Relaxed surfaces of Si (Fd-3m)

Miller indices refer to the conventional cell with roughly a = 5.4 Å. A slab's termination, or an adsorbate's site, needn't be the most stable one. Unless it was free, the lattice is the bulk crystal's, which may come from another functional.

A (110) slab (Si16), relaxed in r2SCAN+rVV10:
16
Lattice="3.8435 0 0 0 5.4355 0 0 0 27.1721" pbc="T T F"
Si 2.871 0.755 6.67
Si 0.949 5.082 7.384
Si 2.871 1.929 8.736
Si 0.949 3.271 8.808
Si 2.871 0.612 10.693
Si 0.949 4.685 10.721
Si 2.871 1.96 12.625
Si 0.949 3.318 12.641
Si 2.871 0.6 14.546
Si 0.949 4.678 14.562
Si 2.871 1.967 16.466
Si 0.949 3.329 16.494
Si 2.871 0.553 18.379
Si 0.949 4.647 18.451
Si 2.871 2.365 19.803
Si 0.949 3.473 20.517
